Relaxed point defects in WZn3N4 (Pmn21)

Each is one defect in a periodic cell, named by the atoms that it adds and removes. Nearby atoms may have rearranged, and its site needn't be the most stable one. Unless it was free, the lattice is the bulk crystal's, which may come from another functional.

One N vacancy (N31W8Zn24, charge +3), loosely relaxed in r2SCAN:
63
Lattice="6.5142 5.6349 -5.3079 6.5142 -5.6349 -5.3079 -6.5142 5.6349 -5.3079" pbc="T T T"
N 6.515 4.666 -14.034
Zn 4.881 3.733 -13.294
Zn 8.149 3.733 -13.293
W 3.272 6.568 -13.267
N 3.27 0.967 -11.399
N 9.76 0.967 -11.399
N 3.301 6.558 -11.38
N 6.515 0.819 -11.233
N 1.557 3.791 -11.234
N 5.045 3.807 -11.21
N 7.985 3.806 -11.211
N 1.538 9.4 -11.235
Zn 1.643 1.885 -10.66
Zn 4.901 1.842 -10.593
Zn 8.128 1.842 -10.593
Zn 3.244 4.675 -10.581
W 6.516 4.733 -10.643
Zn 1.586 7.474 -10.616
N 6.514 -0.972 -8.764
N 6.515 4.596 -8.837
N 0.001 4.676 -8.758
N 3.247 -0.828 -8.576
N 9.782 -0.828 -8.576
N 4.779 1.821 -8.569
N 8.249 1.821 -8.569
N -1.728 1.854 -8.593
N 1.728 1.854 -8.592
N 3.27 4.812 -8.568
N -1.721 7.458 -8.584
N 1.722 7.457 -8.583
Zn 0 0.999 -8.438
W 3.242 0.932 -7.959
Zn 6.514 0.937 -7.976
Zn -1.63 3.774 -7.975
Zn 1.632 3.773 -7.975
W -3.248 6.569 -7.95
Zn 0.001 6.57 -7.962
Zn 4.89 -1.86 -7.941
Zn 8.138 -1.86 -7.941
Zn 4.855 3.731 -7.946
Zn 8.174 3.731 -7.947
W 3.25 6.57 -7.95
N 3.214 0.923 -6.072
N 6.514 0.791 -5.952
N -1.557 3.823 -5.951
N 1.558 3.823 -5.952
N 6.515 -4.847 -5.923
N 4.959 -1.844 -5.926
N 4.978 3.766 -5.927
Zn 4.872 -3.75 -5.351
Zn 3.272 -0.96 -5.273
W 6.515 -0.964 -5.311
Zn 4.929 1.839 -5.308
W 6.516 4.647 -5.316
Zn -3.291 4.728 -5.31
W 0.001 4.689 -5.31
Zn 3.292 4.728 -5.309
Zn -1.941 2.096 -5.191
Zn 1.942 2.096 -5.19
N 3.245 -0.823 -3.26
N -1.695 1.826 -3.269
N 1.697 1.826 -3.268
Zn 0.001 0.978 -2.65

One N vacancy (N31W8Zn24, charge -3), loosely relaxed in r2SCAN:
63
Lattice="6.5142 5.6349 -5.3079 6.5142 -5.6349 -5.3079 -6.5142 5.6349 -5.3079" pbc="T T T"
N 6.516 4.657 -14.044
Zn 4.861 3.753 -13.264
Zn 8.17 3.752 -13.264
N 3.235 0.966 -11.379
N 9.796 0.966 -11.379
N 3.278 6.601 -11.401
N 6.516 0.823 -11.328
N 1.543 3.795 -11.194
N 4.98 3.804 -11.229
N 8.05 3.803 -11.23
N 1.544 9.422 -11.231
Zn 1.611 1.911 -10.598
Zn 4.905 1.858 -10.647
Zn 8.126 1.858 -10.646
Zn 3.22 4.685 -10.604
W 6.516 4.691 -10.607
Zn 1.604 7.469 -10.601
W 0.002 10.303 -10.607
W 0.002 4.692 -10.344
N 6.515 -0.94 -8.799
N 6.515 4.661 -8.738
N 3.283 -0.832 -8.594
N 9.747 -0.833 -8.593
N -1.729 1.775 -8.579
N 1.733 1.774 -8.579
N 4.814 1.844 -8.605
N 8.218 1.842 -8.604
N 3.291 4.86 -8.576
N -1.771 7.49 -8.58
N 1.774 7.488 -8.579
Zn -1.381 3.883 -8.185
Zn 1.388 3.878 -8.189
Zn 0.004 6.304 -8.183
W 3.276 0.939 -7.965
W 9.758 0.938 -7.964
Zn 0.002 0.953 -7.962
Zn 4.858 3.753 -7.958
Zn 8.173 3.752 -7.958
W 3.305 6.616 -7.95
Zn 4.937 -1.842 -7.887
Zn 8.093 -1.842 -7.888
Zn 6.515 0.912 -7.905
N 3.24 0.966 -6.094
N -1.531 3.812 -6.017
N 1.536 3.812 -6.014
N 6.516 -4.843 -5.921
N 4.972 -1.84 -5.883
N 0.002 0.821 -5.924
N 6.515 0.817 -5.887
N 4.973 3.788 -5.923
W 0.002 4.697 -5.364
Zn 4.905 -3.724 -5.289
Zn 3.296 -0.95 -5.296
Zn 4.913 1.835 -5.293
Zn -1.618 1.92 -5.327
Zn 1.622 1.919 -5.326
Zn -3.234 4.685 -5.337
Zn 3.238 4.685 -5.336
N 3.221 -0.772 -3.27
N -1.67 1.882 -3.287
N 1.672 1.882 -3.285
Zn 0.002 0.951 -2.654
W 3.213 0.982 -2.643

One N vacancy (N31W8Zn24, charge -1), loosely relaxed in r2SCAN:
63
Lattice="6.5142 5.6349 -5.3079 6.5142 -5.6349 -5.3079 -6.5142 5.6349 -5.3079" pbc="T T T"
N 6.515 4.56 -14.154
Zn 4.879 3.765 -13.297
Zn 8.15 3.765 -13.296
W 3.297 6.601 -13.254
N 3.263 0.969 -11.386
N 9.766 0.969 -11.385
N 3.349 6.613 -11.381
N 1.562 9.42 -11.294
N 6.514 0.819 -11.233
N 1.545 3.805 -11.222
N 4.972 3.813 -11.242
N 8.057 3.813 -11.242
W 6.514 4.777 -10.834
Zn 1.599 1.859 -10.607
Zn 4.897 1.879 -10.6
Zn 8.131 1.879 -10.6
W 0.001 4.693 -10.608
Zn 3.265 4.711 -10.59
Zn 1.665 7.516 -10.63
N 6.515 4.782 -8.851
N 6.514 -0.952 -8.736
N 0 4.679 -8.742
N 3.247 -0.799 -8.587
N 9.781 -0.799 -8.588
N -1.663 1.819 -8.568
N 1.667 1.82 -8.569
N 4.774 1.84 -8.572
N 8.256 1.84 -8.572
N 3.244 4.827 -8.571
N -1.714 7.476 -8.586
N 1.715 7.475 -8.584
Zn 4.865 -1.856 -7.953
Zn 8.163 -1.858 -7.954
Zn 6.515 0.964 -7.964
Zn 4.945 3.805 -8.041
Zn 8.085 3.805 -8.041
Zn 0 6.59 -7.97
W 3.218 0.966 -7.946
Zn -1.631 3.747 -7.948
Zn 1.633 3.747 -7.949
W -3.254 6.596 -7.949
W 3.256 6.595 -7.947
Zn -0.001 0.776 -7.769
N 3.165 0.979 -6.072
N 4.954 3.786 -5.986
N 6.515 -4.821 -5.945
N 4.971 -1.829 -5.912
N 6.515 0.827 -5.923
N -1.522 3.769 -5.912
N 1.523 3.767 -5.914
W 6.516 4.657 -5.381
Zn 4.916 -3.776 -5.299
Zn 3.249 -0.925 -5.282
Zn -1.373 1.78 -5.288
Zn 1.375 1.781 -5.29
Zn 4.851 1.881 -5.323
Zn -3.252 4.676 -5.323
W 0.001 4.683 -5.299
Zn 3.253 4.676 -5.324
N 3.271 -0.809 -3.263
N -1.739 1.867 -3.246
N 1.739 1.865 -3.247
Zn 0 0.937 -2.693

One W vacancy (N32W7Zn24, charge -6), loosely relaxed in r2SCAN:
63
Lattice="6.5142 5.6349 -5.3079 6.5142 -5.6349 -5.3079 -6.5142 5.6349 -5.3079" pbc="T T T"
N 6.516 4.661 -14.011
Zn 4.834 3.761 -13.255
Zn 8.199 3.761 -13.255
N 3.254 0.918 -11.428
N 9.778 0.917 -11.426
N 3.307 6.622 -11.423
N 1.709 3.723 -11.286
N 6.516 0.936 -11.203
N 5.005 3.82 -11.238
N 8.025 3.819 -11.239
N 1.546 9.467 -11.225
Zn 1.571 1.982 -10.653
Zn 1.556 7.392 -10.664
Zn 4.872 1.883 -10.648
Zn 8.16 1.883 -10.648
Zn 3.159 4.693 -10.648
W 6.516 4.694 -10.601
W 0.003 10.311 -10.585
N 6.516 -0.957 -8.957
N 6.516 4.649 -8.723
N 3.249 -0.795 -8.606
N 9.782 -0.797 -8.604
N -1.681 1.806 -8.601
N 1.684 1.807 -8.6
N 4.745 1.86 -8.637
N 8.287 1.858 -8.636
N 3.309 4.819 -8.592
N -1.756 7.509 -8.607
N 1.759 7.509 -8.606
Zn -1.618 3.774 -8.164
Zn 1.618 3.774 -8.168
Zn 0.004 6.566 -8.184
Zn 0.002 0.946 -7.952
W 3.239 0.958 -7.981
W 9.794 0.957 -7.981
W 3.281 6.584 -7.971
Zn 6.515 0.788 -7.902
Zn 4.889 3.722 -7.929
Zn 8.143 3.721 -7.93
N 0.001 4.696 -7.917
Zn 5.053 -1.787 -7.841
Zn 7.978 -1.785 -7.836
N 3.21 0.987 -6.115
N 4.801 -1.915 -5.985
N 6.515 0.981 -6.033
N 6.516 -4.846 -5.905
N 0.002 0.829 -5.925
N -1.612 3.753 -5.889
N 1.616 3.753 -5.889
N 4.973 3.833 -5.916
W 0.002 4.708 -5.609
Zn 4.961 1.758 -5.356
Zn 4.946 -3.653 -5.346
Zn 3.357 -0.942 -5.339
Zn -1.617 1.894 -5.282
Zn 1.62 1.894 -5.28
Zn -3.242 4.679 -5.307
Zn 3.245 4.679 -5.306
N 3.208 -0.816 -3.285
N -1.682 1.806 -3.273
N 1.686 1.808 -3.27
W 3.238 0.949 -2.664
Zn 0.001 0.94 -2.617

One interstitial Zn atom (N32W8Zn25, charge +2), loosely relaxed in r2SCAN:
65
Lattice="6.5142 5.6349 -5.3079 6.5142 -5.6349 -5.3079 -6.5142 5.6349 -5.3079" pbc="T T T"
N 6.514 4.583 -14.069
Zn 4.858 3.708 -13.263
Zn 8.171 3.709 -13.263
N 3.323 0.925 -11.44
N 9.705 0.925 -11.439
N 3.264 6.605 -11.424
N 6.514 0.8 -11.273
N 1.531 3.827 -11.28
N 4.977 3.781 -11.234
N 8.052 3.78 -11.235
N 1.537 9.458 -11.245
Zn 1.735 1.871 -10.838
Zn 3.267 4.698 -10.656
Zn 4.914 1.862 -10.616
Zn 8.114 1.863 -10.616
W 6.515 4.643 -10.572
Zn 1.636 7.539 -10.645
Zn 0 2.568 -9.151
N 6.514 -0.926 -8.755
N 0 4.598 -8.817
N 6.514 4.656 -8.714
N 3.233 -0.802 -8.578
N 9.795 -0.802 -8.576
N 4.784 1.838 -8.592
N 8.244 1.837 -8.591
N -1.7 1.871 -8.598
N 1.701 1.873 -8.599
N 3.298 4.833 -8.635
N -1.707 7.448 -8.624
N 1.706 7.448 -8.623
Zn 4.872 -1.846 -8.016
Zn 8.155 -1.848 -8.016
W 3.245 0.962 -7.975
Zn 6.513 0.981 -8
W 9.782 0.962 -7.974
Zn 4.883 3.753 -7.958
Zn 8.144 3.752 -7.959
Zn 0 6.591 -7.981
W 3.252 6.588 -7.997
Zn -0.013 0.603 -7.754
Zn -1.785 3.874 -7.848
Zn 1.786 3.873 -7.848
N 3.249 0.97 -6.117
N 4.983 -1.808 -5.971
N 6.513 0.893 -5.967
N 6.515 -4.768 -5.889
N -1.551 3.79 -5.896
N 1.551 3.79 -5.896
N 4.977 3.825 -5.936
N -0.001 0.8 -5.835
Zn 4.781 -3.765 -5.532
W 6.513 -0.87 -5.406
Zn 3.247 -0.937 -5.348
Zn -1.631 1.875 -5.287
Zn 1.629 1.874 -5.288
Zn 4.877 1.905 -5.337
Zn -3.269 4.691 -5.289
W 0.001 4.691 -5.307
Zn 3.268 4.691 -5.288
W 6.515 4.697 -5.317
N 3.216 -0.803 -3.327
N -1.714 1.857 -3.258
N 1.714 1.856 -3.258
Zn 0 0.945 -2.673
W 3.262 0.952 -2.69

W in place of one Zn atom (N32W9Zn23, charge +4), loosely relaxed in r2SCAN:
64
Lattice="6.5142 5.6349 -5.3079 6.5142 -5.6349 -5.3079 -6.5142 5.6349 -5.3079" pbc="T T T"
N 6.508 4.673 -14.046
Zn 8.129 3.74 -13.286
Zn 4.874 3.765 -13.265
W 3.261 6.585 -13.271
N 3.271 0.962 -11.449
N 9.757 0.953 -11.402
N 3.271 6.585 -11.406
N 1.535 3.776 -11.252
N 6.518 0.802 -11.236
N 4.998 3.801 -11.231
N 8.038 3.796 -11.223
N 1.544 9.416 -11.217
Zn 1.613 1.874 -10.662
Zn 4.899 1.877 -10.636
Zn 8.143 1.853 -10.59
Zn 3.254 4.691 -10.628
W 6.519 4.672 -10.617
Zn 1.617 7.485 -10.615
W 0.01 10.306 -10.613
N 6.47 -0.949 -8.782
N 6.526 4.631 -8.781
N -0.006 4.665 -8.752
N 3.248 -0.793 -8.567
N 9.758 -0.83 -8.593
N 1.735 1.829 -8.588
N 4.778 1.823 -8.591
N 8.236 1.841 -8.572
N -1.724 1.852 -8.588
N 3.276 4.823 -8.595
N -1.71 7.446 -8.563
N 1.713 7.468 -8.582
Zn -0.026 0.95 -8.118
Zn 1.663 3.787 -8.114
Zn 4.868 -1.883 -7.95
W 3.256 0.953 -7.988
Zn 6.524 0.958 -7.97
Zn -1.625 3.754 -7.959
Zn 4.865 3.755 -7.961
Zn 0.027 6.563 -7.965
W 3.248 6.585 -7.961
Zn 8.129 -1.776 -7.936
Zn 8.149 3.736 -7.922
N 3.17 1.025 -6.001
N 6.535 -4.831 -5.942
N 4.957 -1.84 -5.933
N 6.502 0.796 -5.948
N 0.097 0.943 -5.906
N 1.559 3.67 -5.941
N -1.557 3.836 -5.922
N 4.987 3.773 -5.936
W 1.631 1.888 -5.36
Zn 4.894 -3.768 -5.323
W 6.504 -0.962 -5.314
Zn -1.743 1.948 -5.268
Zn 5.008 1.9 -5.261
Zn -3.294 4.702 -5.314
W -0.03 4.696 -5.312
Zn 3.364 4.755 -5.293
Zn 3.269 -1.083 -5.247
N 1.665 1.852 -3.475
N 3.261 -0.804 -3.253
N -1.715 1.842 -3.275
W 3.276 0.944 -2.673
Zn -0.095 0.891 -2.626
